Relaxed structures from a DFT study of the I2 stacking fault on (0001) in a random hcp Ru0.5Re0.5 alloy

They can include metastable forms and reference structures, such as a clean host or a free molecule. Learned potentials proposed many of the starting structures, and made any amorphous part.

The alloy (36 Re and 36 Ru atoms), relaxed in r2SCAN:
72
Lattice="8.2087 -4.7393 0 0 9.4786 0 -1.3681 -0.7899 13.0857" pbc="T T T"
Re 4.117 -2.381 1.105
Ru 6.848 -2.38 1.12
Ru -0.003 0.006 1.128
Re 2.69 -0.006 1.126
Ru 5.466 -0.007 1.12
Ru 1.386 2.354 1.105
Re 4.125 2.357 1.093
Re 6.853 2.369 1.087
Re -0.038 4.721 1.077
Re 2.744 4.744 1.103
Ru 5.467 4.729 1.124
Ru 1.359 7.114 1.09
Ru 6.839 -3.958 3.296
Ru 2.74 -1.58 3.275
Re 5.496 -1.573 3.29
Ru 1.36 0.791 3.296
Ru 4.089 0.784 3.289
Re 6.834 0.806 3.278
Re 0.011 3.157 3.296
Re 2.732 3.161 3.28
Ru 5.471 3.169 3.303
Re 1.36 5.535 3.296
Ru 4.12 5.527 3.297
Re 0.007 7.896 3.297
Ru 6.864 -2.375 5.437
Re 4.1 -2.341 5.423
Ru -0.004 -0.011 5.444
Re 2.722 -0.008 5.388
Re 4.103 2.386 5.438
Ru 6.844 2.373 5.423
Ru -0.008 4.726 5.427
Re 2.716 4.742 5.421
Re 5.475 4.735 5.439
Re 5.489 0.012 5.469
Ru 1.362 2.366 5.465
Ru 1.37 7.12 5.464
Ru 6.845 -3.951 7.625
Re 5.504 -1.579 7.619
Ru 1.365 0.786 7.628
Ru 6.845 0.807 7.625
Ru 0.012 3.158 7.634
Ru 2.721 3.158 7.612
Re 1.366 5.533 7.636
Re 4.099 5.516 7.64
Ru -0.007 7.906 7.619
Re 2.735 -1.563 7.662
Re 4.102 0.764 7.653
Re 5.472 3.154 7.661
Re 4.104 -2.36 9.787
Re 6.856 -2.369 9.789
Re 0.006 -0.018 9.77
Ru 2.727 0.004 9.783
Ru 5.489 0 9.775
Re 1.357 2.36 9.768
Re 4.094 2.365 9.781
Ru 6.853 2.377 9.78
Ru -0.003 4.738 9.768
Ru 2.729 4.733 9.779
Re 5.462 4.742 9.785
Ru 1.369 7.108 9.778
Re 1.36 5.539 11.936
Ru 6.857 -3.941 11.962
Re 2.723 -1.559 11.967
Ru 5.473 -1.589 11.954
Ru 1.371 0.803 11.96
Ru 4.106 0.798 11.961
Ru 6.837 0.787 11.97
Re -0.004 3.164 11.978
Re 2.754 3.161 12.011
Re 5.478 3.163 11.957
Ru 4.115 5.532 11.968
Re -0.012 7.892 11.973

The alloy (36 Re and 36 Ru atoms), relaxed in r2SCAN:
72
Lattice="8.2087 -4.7393 0 0 9.4786 0 0 -1.5798 13.0874" pbc="T T T"
Re 5.484 -1.571 1.027
Ru 8.207 -1.58 1.049
Ru 1.397 0.791 1.033
Ru 6.864 0.783 1.046
Re 5.474 3.151 1.044
Ru 6.811 -3.951 1.053
Ru 2.74 -1.577 1.065
Re 4.043 0.791 1.075
Ru 2.737 3.164 1.053
Re 1.327 5.529 1.064
Re 4.132 5.529 1.086
Re 0.006 7.907 1.077
Re 4.108 2.347 3.245
Ru 4.111 -2.384 3.272
Re 6.86 -2.408 3.289
Ru 0.016 0.001 3.291
Ru 2.717 0.01 3.293
Ru 5.465 0.008 3.295
Re 8.176 0.022 3.257
Re 1.373 2.34 3.295
Ru 6.836 2.348 3.299
Ru 5.466 4.742 3.278
Re 2.749 4.774 3.299
Re 1.369 7.115 3.295
Re 4.101 -0.788 5.437
Re 5.469 -3.125 5.459
Ru 1.366 -0.807 5.484
Re 6.858 -0.787 5.466
Ru 0.019 1.578 5.469
Ru 2.733 1.585 5.477
Re 5.473 1.599 5.473
Ru 1.366 3.937 5.46
Re 4.089 3.948 5.464
Re 6.843 3.946 5.454
Ru 0.002 6.316 5.472
Ru 2.744 6.326 5.481
Re 6.875 -2.37 7.608
Ru 0.007 -0.005 7.612
Ru 2.735 -0.009 7.596
Re 5.482 -0.031 7.644
Ru 1.379 2.373 7.63
Ru 4.089 2.362 7.62
Re 6.842 2.361 7.634
Re 2.731 4.739 7.624
Re 5.466 4.721 7.608
Ru 0.001 4.753 7.604
Ru 1.361 7.123 7.616
Re 4.111 -2.359 7.653
Re 5.477 -3.149 9.832
Re 1.375 -0.811 9.807
Ru 4.094 -0.782 9.808
Ru 6.857 -0.786 9.787
Re 0.012 1.578 9.827
Re 2.721 1.57 9.771
Re 5.458 1.569 9.823
Ru 1.361 3.949 9.82
Ru 4.096 3.951 9.802
Re 6.829 3.952 9.795
Ru 0.017 6.322 9.828
Ru 2.733 6.318 9.787
Re 6.844 2.392 11.937
Re 2.735 4.725 11.943
Re 4.113 -2.356 11.956
Ru 6.849 -2.341 11.953
Ru 0.013 -0.018 11.97
Ru 2.729 -0.004 11.967
Ru 5.481 -0.031 11.953
Ru 8.194 0.007 11.965
Re 1.38 2.382 11.966
Re 4.09 2.386 11.975
Ru 5.464 4.736 11.955
Re 1.359 7.136 11.972

The alloy (36 Re and 36 Ru atoms), relaxed in r2SCAN:
72
Lattice="8.2087 -4.7393 0 0 9.4786 0 1.3681 -0.7899 13.0875" pbc="T T T"
Re 5.476 -1.565 1.022
Ru 8.198 -1.601 1.045
Ru 1.367 0.791 1.043
Ru 6.834 0.793 1.048
Re 5.472 3.15 1.042
Ru 2.735 3.162 1.045
Ru 6.833 5.533 1.048
Re 4.092 0.807 1.075
Re 8.225 3.16 1.058
Re 1.372 5.52 1.06
Re 4.086 5.53 1.058
Ru 2.727 7.897 1.052
Ru 8.22 -3.163 3.238
Re 1.38 -0.783 3.207
Ru 4.125 -0.797 3.199
Re 6.847 -0.785 3.232
Ru 2.725 1.581 3.212
Ru 5.494 1.579 3.243
Re 1.35 3.891 3.217
Re 4.111 3.933 3.229
Ru 6.826 3.948 3.226
Ru 5.447 6.331 3.249
Re 8.172 1.609 3.261
Re 2.775 6.354 3.283
Re 6.854 -2.372 5.432
Re 5.424 0.015 5.424
Re 8.254 0.032 5.449
Re 5.459 4.761 5.443
Re 8.225 -4.737 5.459
Ru 2.74 0.018 5.488
Ru 1.361 2.368 5.48
Ru 4.115 2.369 5.474
Re 6.816 2.371 5.452
Ru 2.725 4.763 5.456
Ru 1.384 7.084 5.462
Ru 4.115 7.099 5.483
Re 8.234 -1.583 7.634
Ru 1.373 0.786 7.638
Ru 4.107 0.784 7.641
Ru 5.463 3.156 7.649
Ru 1.371 5.541 7.643
Re 6.833 5.511 7.63
Ru 2.729 -1.564 7.655
Re 5.486 -1.579 7.67
Re 6.851 0.75 7.65
Re 8.208 3.148 7.659
Ru 2.745 3.167 7.658
Re 4.103 5.522 7.657
Re 4.09 2.362 9.747
Re 6.848 -2.362 9.837
Re 2.742 -0.023 9.765
Ru 5.469 0.004 9.813
Ru 8.224 0.004 9.771
Re 1.381 2.365 9.799
Re 6.824 2.356 9.815
Ru 2.726 4.734 9.818
Ru 5.467 4.738 9.801
Re 8.201 4.739 9.797
Ru 1.386 7.109 9.815
Ru 4.105 7.106 9.767
Re 2.725 -1.551 12.01
Re 5.474 -1.561 11.985
Ru 8.221 -1.55 11.974
Ru 1.381 0.769 11.997
Ru 4.097 0.777 11.994
Ru 6.847 0.757 11.978
Re 2.735 3.162 12.015
Re 5.461 3.165 12.014
Re 8.208 3.186 11.959
Ru 1.348 5.531 11.996
Re 4.101 5.514 11.953
Ru 6.839 5.521 11.984

The alloy (36 Re and 36 Ru atoms), relaxed in r2SCAN:
72
Lattice="8.2087 -4.7393 0 0 9.4786 0 -1.3681 0.7899 13.0891" pbc="T T T"
Re 5.479 -1.566 1.044
Ru 2.728 -1.574 1.069
Ru 1.373 0.79 1.075
Re 4.093 0.794 1.111
Ru 6.836 0.787 1.073
Ru -0.007 3.14 1.082
Ru 2.734 3.149 1.059
Re 5.477 3.144 1.067
Re 1.367 5.525 1.074
Re 4.096 5.53 1.096
Ru 6.834 5.531 1.076
Re 0.02 7.893 1.087
Ru 5.493 -3.159 3.234
Ru 4.117 -0.785 3.214
Re 6.849 -0.786 3.212
Ru -0.007 1.561 3.225
Ru 2.736 1.566 3.227
Ru 5.458 1.565 3.228
Re 1.364 3.945 3.224
Re 4.105 3.952 3.219
Ru 6.826 3.97 3.215
Re -0.02 6.32 3.247
Re 2.736 6.322 3.235
Re 1.372 8.685 3.233
Re 6.878 -3.937 5.418
Ru 2.735 -1.571 5.445
Re 5.451 -1.573 5.402
Ru 1.371 0.791 5.385
Re 4.078 0.795 5.373
Re 5.511 3.149 5.411
Ru 0.004 3.161 5.389
Ru 2.728 3.164 5.424
Ru 1.379 5.516 5.384
Re 4.085 5.522 5.412
Ru 0 7.892 5.368
Re 6.868 0.786 5.471
Ru 6.816 -2.371 7.639
Re 2.703 0.014 7.646
Re 5.52 0.019 7.647
Re 4.065 2.364 7.625
Ru 6.843 2.358 7.635
Ru 2.75 4.73 7.635
Re 4.113 7.1 7.605
Ru 0.005 0.021 7.663
Ru 1.379 2.379 7.66
Re 5.493 4.747 7.654
Ru 0.009 4.764 7.662
Re 1.335 7.12 7.657
Re 4.109 -0.782 9.839
Re 6.847 -0.803 9.823
Re 0.005 1.566 9.801
Ru 2.737 1.582 9.84
Ru 5.474 1.588 9.807
Re 1.363 3.944 9.787
Re 4.091 3.931 9.831
Ru 6.856 3.954 9.838
Ru 2.732 6.318 9.826
Re 5.456 6.323 9.82
Ru 1.374 8.684 9.806
Ru -0.003 6.318 9.856
Re 1.369 7.089 11.95
Ru 4.111 -2.373 11.977
Ru 6.852 -2.392 11.987
Re -0.012 0.024 12.003
Re 2.743 0.025 11.968
Ru 5.485 0.02 11.972
Ru 4.098 2.34 11.968
Ru 1.369 2.355 11.966
Ru 6.82 2.37 11.979
Re 0 4.737 11.995
Re 2.734 4.75 12.013
Re 5.475 4.767 11.955

The alloy (36 Re and 36 Ru atoms), relaxed in r2SCAN:
72
Lattice="8.2087 -4.7393 0 0 9.4786 0 0 1.5798 13.087" pbc="T T T"
Re 5.483 -1.558 1.046
Re 1.369 5.52 1.034
Ru 8.205 -1.602 1.07
Ru 1.364 0.788 1.063
Re 4.088 0.8 1.079
Ru 6.837 0.785 1.067
Ru 2.734 3.157 1.069
Re 5.478 3.151 1.05
Re 4.097 5.534 1.091
Ru 6.841 5.536 1.069
Re 0.022 7.896 1.074
Ru 2.728 7.909 1.063
Ru 8.205 -3.184 3.249
Ru 4.118 -0.781 3.231
Re 4.101 3.95 3.235
Re 6.864 -0.785 3.268
Ru 2.733 1.561 3.268
Ru 5.462 1.572 3.25
Re 8.192 1.586 3.268
Re 1.372 3.936 3.253
Ru 6.831 3.969 3.252
Re 2.729 6.32 3.273
Ru 5.492 6.321 3.252
Re 1.376 8.69 3.266
Re 5.473 -1.552 5.392
Ru 1.357 0.778 5.399
Re 4.098 0.784 5.371
Re 6.832 0.791 5.439
Ru 0.014 3.143 5.401
Ru 2.74 3.152 5.408
Re 5.475 3.179 5.4
Ru 1.362 5.508 5.378
Re 4.096 5.527 5.4
Re 6.845 5.53 5.397
Ru -0.001 7.9 5.394
Ru 2.744 7.907 5.42
Ru 8.193 -3.16 7.579
Re 4.074 -0.782 7.63
Re 6.906 -0.818 7.595
Ru 2.744 1.557 7.564
Re 5.458 1.611 7.622
Ru 8.198 1.574 7.573
Ru 1.378 3.939 7.583
Ru 4.103 3.948 7.58
Re 6.853 3.954 7.617
Re 2.696 6.341 7.587
Re 5.46 6.299 7.625
Ru 1.392 8.698 7.556
Re 6.832 -2.383 9.797
Ru 2.741 0.023 9.792
Re 5.471 0.006 9.838
Re 1.387 2.355 9.802
Ru 4.095 2.356 9.837
Ru 6.85 2.355 9.789
Re 5.468 4.712 9.823
Re 0.009 4.764 9.804
Re 2.728 4.752 9.778
Ru 4.109 7.107 9.814
Ru 1.365 7.107 9.865
Ru 0.008 9.495 9.851
Ru 5.474 -1.581 12
Re 1.358 0.815 12.027
Re 4.115 0.81 11.992
Ru 6.85 0.807 12.019
Ru 0.015 3.142 11.987
Ru 2.734 3.145 12
Ru 5.469 3.134 12.003
Ru 8.184 3.164 12.008
Re 1.365 5.528 12.016
Re 4.1 5.546 12.022
Re 6.84 5.562 12.001
Re 2.734 7.883 11.984

The alloy (36 Re and 36 Ru atoms), relaxed in r2SCAN:
72
Lattice="8.2087 -4.7393 0 0 9.4786 0 1.3681 0.7899 13.0881" pbc="T T T"
Re 5.477 -1.557 1.091
Ru 8.213 -1.607 1.102
Ru 1.372 0.787 1.106
Re 4.088 0.801 1.101
Ru 6.834 0.791 1.095
Ru 2.736 3.159 1.088
Re 5.482 3.155 1.093
Re 8.23 3.158 1.092
Re 1.376 5.512 1.085
Re 4.1 5.538 1.097
Ru 6.84 5.526 1.094
Ru 2.727 7.902 1.087
Ru 8.204 -3.182 3.231
Ru 4.11 -0.78 3.232
Re 6.864 -0.783 3.233
Ru 5.463 1.571 3.247
Re 8.192 1.593 3.239
Re 1.371 3.943 3.228
Re 4.094 3.947 3.216
Ru 5.499 6.317 3.248
Re 1.379 8.689 3.231
Ru 2.731 1.577 3.26
Ru 6.833 3.97 3.254
Re 2.733 6.326 3.278
Re 5.469 -1.551 5.405
Ru 8.232 -1.59 5.431
Ru 1.361 0.775 5.438
Re 4.091 0.789 5.384
Re 5.47 3.176 5.426
Ru 8.213 3.161 5.416
Ru 1.362 5.51 5.422
Re 4.094 5.526 5.403
Re 6.853 5.532 5.435
Re 6.85 0.794 5.47
Ru 2.73 3.161 5.457
Ru 2.739 7.91 5.467
Ru 8.211 -3.16 7.591
Re 4.106 -0.778 7.605
Re 6.866 -0.806 7.567
Ru 2.734 1.582 7.581
Re 5.469 1.559 7.604
Ru 8.208 1.598 7.574
Ru 4.088 3.942 7.572
Re 6.831 3.944 7.583
Ru 1.372 3.952 7.579
Re 2.735 6.322 7.594
Re 5.464 6.3 7.602
Ru 1.361 8.692 7.567
Re 1.388 0.767 9.737
Ru 1.37 5.526 9.743
Re 5.449 -1.567 9.796
Re 8.243 -1.565 9.805
Ru 4.089 0.784 9.767
Ru 6.856 0.783 9.755
Re 5.499 3.143 9.794
Re 2.718 3.176 9.753
Ru 8.2 3.18 9.761
Ru 4.09 5.516 9.762
Re 6.837 5.53 9.771
Ru 2.743 7.898 9.766
Ru 6.859 -2.367 11.988
Re 2.751 0.019 12.021
Re 5.478 0.007 11.968
Ru 8.211 -0.016 12.03
Ru 1.368 2.372 11.991
Ru 4.101 2.385 11.993
Ru 6.832 2.368 11.989
Re 2.7 4.73 12.013
Re 5.482 4.723 12.013
Re 8.195 4.727 11.974
Ru 1.349 7.111 12.008
Re 4.102 7.13 11.963

The alloy (36 Re and 36 Ru atoms), relaxed in r2SCAN:
72
Lattice="8.2087 -4.7393 0 0 9.4785 0 -1.3681 -0.7899 13.0865" pbc="T T T"
Re 4.098 -2.369 1.095
Ru 6.844 -2.392 1.116
Re 0.014 0.025 1.113
Re 2.719 0.022 1.113
Re 5.51 0.032 1.107
Ru 1.359 2.368 1.104
Ru 4.098 2.36 1.114
Ru 6.841 2.37 1.098
Ru 0.005 4.731 1.105
Re 5.479 4.734 1.106
Ru 2.741 4.763 1.107
Re 1.358 7.069 1.103
Ru 6.856 -3.953 3.289
Ru 2.734 -1.585 3.282
Ru 5.485 -1.58 3.299
Ru 1.358 0.791 3.292
Re 4.098 0.762 3.281
Ru 6.845 0.814 3.298
Re 0.002 3.146 3.275
Re 2.731 3.159 3.27
Re 5.466 3.153 3.269
Re 1.367 5.533 3.3
Re 4.119 5.545 3.301
Ru -0.013 7.902 3.303
Re 4.099 -2.366 5.439
Ru 0.006 -0.002 5.435
Re 2.723 0.006 5.428
Re 5.496 0.027 5.416
Ru 6.837 2.37 5.437
Ru -0.012 4.728 5.424
Ru 2.725 4.729 5.437
Re 5.467 4.737 5.432
Re 6.856 -2.375 5.466
Ru 1.378 2.353 5.455
Re 4.094 2.396 5.479
Ru 1.366 7.115 5.453
Ru 6.829 -3.96 7.644
Re 5.503 -1.572 7.602
Ru 1.37 0.772 7.621
Ru 4.092 0.791 7.63
Ru 0.014 3.163 7.621
Ru 5.465 3.157 7.624
Re 1.369 5.527 7.574
Re 4.108 5.515 7.646
Re -0.014 7.914 7.622
Re 2.734 -1.544 7.656
Re 6.86 0.786 7.659
Ru 2.732 3.163 7.651
Re 4.097 -2.399 9.796
Re 6.844 -2.385 9.764
Ru -0.002 0.007 9.778
Ru 2.733 0.018 9.782
Re 5.455 0.008 9.793
Re 1.375 2.34 9.766
Ru 4.108 2.368 9.777
Ru 6.848 2.368 9.785
Re -0.011 4.744 9.795
Ru 2.712 4.74 9.782
Ru 5.48 4.748 9.778
Re 1.356 7.099 9.797
Ru 2.735 3.149 11.935
Re 4.081 5.487 11.937
Re 6.842 -3.938 11.975
Ru 5.483 -1.581 11.967
Re 2.766 -1.544 11.966
Ru 1.34 0.784 11.959
Ru 4.109 0.793 11.957
Re 6.804 0.777 11.96
Re 0.044 3.174 12.016
Ru 5.483 3.164 11.953
Ru 1.382 5.519 11.975
Re -0.014 7.908 11.952

The alloy (36 Re and 36 Ru atoms), relaxed in r2SCAN:
72
Lattice="8.2087 -4.7393 0 0 9.4785 0 0 -1.5798 13.0881" pbc="T T T"
Re 6.857 -3.964 1.049
Re 2.732 -1.629 1.048
Re 6.832 0.816 1.046
Ru 2.746 3.153 1.038
Ru 1.36 5.549 1.024
Re 5.489 -1.616 1.071
Re 1.379 0.816 1.079
Re 4.093 0.819 1.077
Ru 0.005 3.141 1.056
Ru 5.486 3.136 1.06
Ru 4.112 5.531 1.058
Ru 0.011 7.903 1.064
Ru 8.206 -4.74 3.28
Ru 4.111 -2.364 3.277
Ru 6.844 -2.386 3.3
Ru 2.729 0.005 3.274
Re 5.461 -0.021 3.251
Re 1.369 2.365 3.263
Re 4.085 2.353 3.273
Re 6.879 2.375 3.266
Re 2.724 4.74 3.302
Ru 0.011 4.765 3.309
Re 5.481 4.767 3.261
Ru 1.36 7.108 3.316
Re 6.859 -0.764 5.448
Re 5.471 -3.166 5.456
Ru 1.372 -0.794 5.472
Re 4.1 -0.792 5.459
Re 0.013 1.575 5.486
Ru 2.747 1.558 5.479
Re 5.466 1.606 5.477
Ru 8.203 1.577 5.461
Ru 1.357 3.941 5.469
Ru 4.097 3.943 5.451
Re 6.827 3.947 5.477
Ru 2.74 6.32 5.492
Ru 8.192 -4.753 7.63
Re 6.867 -2.356 7.588
Ru 2.741 -0.014 7.6
Ru 5.461 0.005 7.617
Ru 1.387 2.364 7.625
Ru 4.102 2.366 7.64
Ru 6.827 2.365 7.617
Re 0.02 4.736 7.64
Re 2.739 4.737 7.56
Re 5.474 4.724 7.645
Re 1.354 7.125 7.604
Re 4.102 -2.333 7.656
Re 5.47 -3.182 9.811
Re 8.207 -3.171 9.771
Ru 1.369 -0.774 9.804
Ru 4.099 -0.767 9.799
Re 6.825 -0.773 9.828
Re 2.752 1.56 9.82
Ru 5.471 1.581 9.805
Ru 6.847 3.95 9.817
Re 1.364 3.957 9.824
Ru 4.08 3.951 9.802
Ru 0.002 6.329 9.802
Re 2.717 6.308 9.836
Ru 4.115 2.37 11.946
Re 0.005 4.731 11.947
Re 5.454 4.732 11.936
Re 1.359 7.126 11.94
Re 8.187 -4.722 11.956
Re 4.103 -2.353 11.954
Ru 6.856 -2.36 11.958
Ru 2.725 -0.009 11.964
Ru 5.462 0.009 11.96
Re 1.378 2.358 11.996
Ru 6.835 2.361 11.96
Ru 2.743 4.735 11.97

The alloy (36 Re and 36 Ru atoms), relaxed in r2SCAN:
72
Lattice="8.2087 -4.7393 0 0 9.4785 0 1.3681 -0.7899 13.0895" pbc="T T T"
Re 5.48 -1.577 1.038
Ru 8.208 -1.585 1.045
Re 6.837 0.802 1.047
Ru 2.753 3.161 1.042
Ru 5.47 3.173 1.044
Ru 1.36 5.532 1.043
Re 6.853 5.513 1.035
Re 2.729 7.878 1.022
Re 1.38 0.783 1.085
Re 4.104 0.792 1.066
Ru 8.197 3.163 1.051
Ru 4.105 5.533 1.062
Re 5.495 -3.121 3.236
Ru 8.19 -3.148 3.238
Ru 4.104 -0.812 3.198
Ru 2.734 1.612 3.242
Re 5.449 1.568 3.232
Ru 8.209 1.588 3.208
Re 1.349 3.93 3.181
Re 4.105 3.947 3.223
Re 6.856 3.931 3.238
Ru 1.37 8.677 3.208
Ru 6.845 -0.793 3.261
Re 2.717 6.313 3.28
Re 6.82 -2.379 5.449
Re 8.204 0.047 5.43
Ru 5.477 4.751 5.433
Ru 2.735 0.021 5.469
Re 5.447 -0.002 5.45
Re 1.408 2.364 5.47
Ru 4.105 2.359 5.494
Re 6.854 2.386 5.482
Ru 2.733 4.737 5.455
Re 8.221 4.716 5.464
Ru 1.371 7.102 5.491
Ru 4.116 7.095 5.482
Re 2.731 -1.565 7.642
Re 8.239 -1.565 7.618
Ru 1.34 0.78 7.645
Ru 4.107 0.774 7.636
Ru 6.832 0.797 7.649
Re 1.385 5.513 7.648
Re 4.109 5.527 7.606
Re 5.482 -1.543 7.671
Ru 2.75 3.159 7.663
Ru 5.476 3.161 7.652
Ru 8.195 3.158 7.658
Re 6.84 5.512 7.669
Ru 8.22 -4.735 9.814
Re 6.839 -2.395 9.815
Ru 2.735 0.013 9.799
Ru 5.474 0.022 9.798
Re 8.187 0.017 9.833
Re 1.372 2.358 9.753
Re 4.121 2.358 9.788
Ru 6.837 2.369 9.788
Re 2.731 4.746 9.802
Ru 5.457 4.74 9.792
Ru 1.369 7.108 9.786
Re 4.085 7.094 9.814
Re 2.72 -1.563 11.975
Re 5.472 -1.562 11.965
Ru 8.228 -1.571 11.978
Re 1.365 0.803 11.977
Ru 4.098 0.782 11.984
Ru 6.829 0.795 12.01
Re 2.751 3.143 12.045
Ru 8.205 3.144 11.982
Ru 5.475 3.157 11.973
Re 1.371 5.519 11.965
Ru 4.112 5.515 11.997
Re 6.83 5.513 11.979

The alloy (36 Re and 36 Ru atoms), relaxed in r2SCAN:
72
Lattice="8.2087 -4.7393 0 0 9.4785 0 -1.3681 0.7899 13.0878" pbc="T T T"
Re 5.478 -1.577 1.065
Re 1.377 0.787 1.113
Re 4.1 0.794 1.093
Re 6.842 0.802 1.076
Ru 0.006 3.151 1.079
Ru 2.752 3.16 1.059
Ru 5.469 3.175 1.068
Ru 1.358 5.533 1.077
Ru 4.092 5.531 1.09
Re 6.853 5.509 1.075
Ru -0.011 7.896 1.077
Re 2.721 7.881 1.066
Re 5.486 -3.141 3.213
Ru 4.101 -0.801 3.208
Ru 6.849 -0.789 3.236
Ru 0.011 1.579 3.218
Ru 2.73 1.592 3.232
Re 5.471 1.557 3.225
Re 1.368 3.936 3.196
Re 6.835 3.938 3.236
Re 4.102 3.952 3.229
Ru -0.001 6.339 3.214
Ru 1.359 8.689 3.213
Re 2.738 6.314 3.259
Ru 2.731 -1.577 5.393
Re 5.453 -1.576 5.413
Ru 1.379 0.8 5.396
Re 4.053 0.802 5.409
Re 6.9 0.809 5.389
Ru 2.719 3.154 5.378
Ru 1.334 5.523 5.393
Ru 4.136 5.545 5.42
Re 6.817 5.515 5.405
Ru 0.006 7.88 5.418
Re 0.022 3.15 5.459
Re 5.457 3.169 5.464
Re 5.481 0.035 7.575
Ru 1.345 2.353 7.637
Re 6.843 2.372 7.646
Ru 0.014 4.735 7.647
Ru 5.479 4.737 7.633
Re 1.389 7.058 7.564
Ru 6.837 -2.377 7.656
Re -0.002 0.04 7.655
Re 2.737 0.047 7.657
Ru 4.116 2.369 7.658
Ru 2.74 4.758 7.672
Re 4.11 7.053 7.672
Re 4.104 -0.814 9.825
Re 6.836 -0.798 9.787
Ru 0.001 1.594 9.827
Ru 2.746 1.596 9.827
Re 5.448 1.588 9.844
Re 1.385 3.946 9.824
Ru 4.102 3.948 9.833
Ru 6.845 3.949 9.818
Re -0.008 6.327 9.825
Ru 2.72 6.327 9.82
Re 1.357 8.674 9.84
Ru 5.484 -3.156 9.85
Re 2.736 0.015 11.941
Re 6.841 2.358 11.949
Re 6.843 -2.353 11.951
Re -0.011 0.014 11.961
Ru 5.489 0.01 11.99
Ru 1.365 2.362 11.968
Ru 4.093 2.371 11.995
Re 0.013 4.728 12.02
Ru 2.741 4.743 11.959
Ru 5.473 4.726 11.974
Ru 1.374 7.096 11.998
Re 4.1 7.096 11.972

The alloy (36 Re and 36 Ru atoms), relaxed in r2SCAN:
72
Lattice="8.2087 -4.7393 0 0 9.4785 0 0 1.5798 13.0871" pbc="T T T"
Ru 2.748 3.155 1.04
Re 5.49 -1.575 1.067
Re 1.377 0.784 1.079
Re 4.096 0.791 1.076
Re 6.844 0.799 1.059
Ru 0.005 3.159 1.084
Ru 5.466 3.178 1.061
Ru 8.196 3.16 1.062
Ru 1.362 5.533 1.073
Ru 4.087 5.532 1.068
Re 6.855 5.515 1.062
Re 2.719 7.871 1.053
Ru 4.101 -0.795 3.23
Ru 0.018 1.577 3.245
Re 5.467 1.565 3.234
Ru 8.206 1.595 3.238
Re 1.373 3.934 3.227
Re 4.094 3.951 3.248
Re 5.48 6.333 3.234
Ru 6.852 -0.785 3.279
Ru 2.728 1.584 3.269
Re 6.842 3.94 3.275
Re 2.732 6.321 3.296
Ru 1.359 8.69 3.254
Re 5.475 -1.573 5.398
Ru 1.38 0.787 5.396
Re 4.091 0.788 5.409
Re 6.858 0.815 5.383
Re 0.019 3.167 5.428
Ru 2.743 3.152 5.398
Re 5.463 3.189 5.435
Ru 1.35 5.518 5.392
Ru 4.103 5.53 5.407
Re 6.835 5.542 5.398
Ru 0.001 7.894 5.406
Ru 2.738 7.898 5.397
Re 4.089 -0.773 7.619
Re 6.845 -0.797 7.611
Ru 2.733 1.543 7.578
Ru 0.008 1.575 7.571
Ru 5.47 1.556 7.571
Ru 1.366 3.97 7.568
Ru 4.099 3.967 7.588
Ru 6.845 3.96 7.573
Re 0.001 6.318 7.612
Re 2.733 6.297 7.566
Re 5.464 6.291 7.615
Re 1.342 8.732 7.567
Ru 6.85 -2.358 9.84
Re 2.734 -0.012 9.818
Re 5.507 -0.012 9.813
Ru 1.346 2.388 9.834
Ru 4.112 2.382 9.837
Re 6.813 2.412 9.831
Re 0.009 4.723 9.788
Re 2.775 4.724 9.838
Ru 5.464 4.73 9.83
Re 1.396 7.123 9.799
Ru 4.094 7.112 9.813
Ru 0.016 9.457 9.817
Re 5.457 -1.593 12.01
Re 8.206 -1.565 11.983
Re 1.363 0.8 12.003
Re 4.098 0.792 11.986
Ru 6.854 0.799 12.002
Re 8.205 3.145 11.987
Ru 2.721 3.151 11.99
Ru 5.464 3.156 12.019
Re 1.373 5.523 12.027
Ru 4.107 5.531 12.003
Ru 6.847 5.513 12.006
Ru 2.737 7.887 12.005

The alloy (36 Re and 36 Ru atoms), relaxed in r2SCAN:
72
Lattice="8.2087 -4.7393 0 0 9.4785 0 1.3681 0.7899 13.0881" pbc="T T T"
Re 5.486 -1.578 1.086
Ru 8.212 -1.577 1.089
Re 1.386 0.778 1.096
Re 4.095 0.784 1.091
Re 6.844 0.79 1.101
Ru 2.744 3.153 1.087
Ru 5.47 3.179 1.093
Ru 8.204 3.158 1.084
Ru 1.354 5.522 1.104
Ru 4.096 5.53 1.092
Re 6.861 5.526 1.103
Re 2.725 7.87 1.101
Ru 8.226 -3.156 3.241
Ru 4.109 -0.791 3.239
Re 5.467 1.564 3.206
Ru 8.212 1.601 3.247
Re 1.375 3.933 3.201
Re 4.093 3.947 3.213
Re 6.844 3.939 3.232
Re 5.479 6.331 3.236
Ru 1.356 8.692 3.243
Ru 6.855 -0.793 3.272
Ru 2.727 1.578 3.253
Re 2.733 6.32 3.278
Re 5.475 -1.578 5.416
Ru 1.376 0.784 5.425
Re 4.086 0.79 5.432
Re 6.858 0.818 5.399
Ru 8.203 3.155 5.443
Ru 1.355 5.514 5.414
Ru 4.097 5.522 5.435
Re 6.836 5.521 5.436
Ru 2.733 7.903 5.427
Re 8.226 -1.578 5.457
Ru 2.742 3.149 5.45
Re 5.458 3.188 5.487
Ru 8.197 -3.173 7.582
Re 4.102 -0.761 7.592
Re 6.868 -0.774 7.582
Ru 2.728 1.568 7.584
Ru 5.462 1.578 7.571
Re 8.235 1.572 7.591
Ru 6.838 3.943 7.585
Ru 1.375 3.953 7.568
Ru 4.092 3.958 7.594
Re 2.733 6.32 7.578
Re 5.479 6.314 7.581
Re 1.361 8.701 7.561
Ru 5.481 3.168 9.734
Ru 6.839 5.516 9.745
Re 5.465 -1.595 9.809
Re 8.212 -1.605 9.753
Ru 1.373 0.81 9.764
Ru 4.089 0.783 9.76
Re 6.822 0.867 9.798
Re 2.741 3.13 9.759
Ru 8.218 3.143 9.765
Re 1.371 5.513 9.782
Ru 4.109 5.545 9.762
Re 2.743 7.886 9.803
Re 5.487 0.012 11.946
Re 6.805 -2.41 12.002
Re 2.734 0.027 11.984
Ru 8.194 0.006 11.981
Re 1.36 2.393 11.967
Ru 4.093 2.364 12
Ru 6.845 2.364 12.028
Re 2.755 4.749 12.022
Ru 5.475 4.74 12.009
Ru 8.238 4.748 12.015
Re 1.357 7.106 11.966
Ru 4.09 7.103 12.008
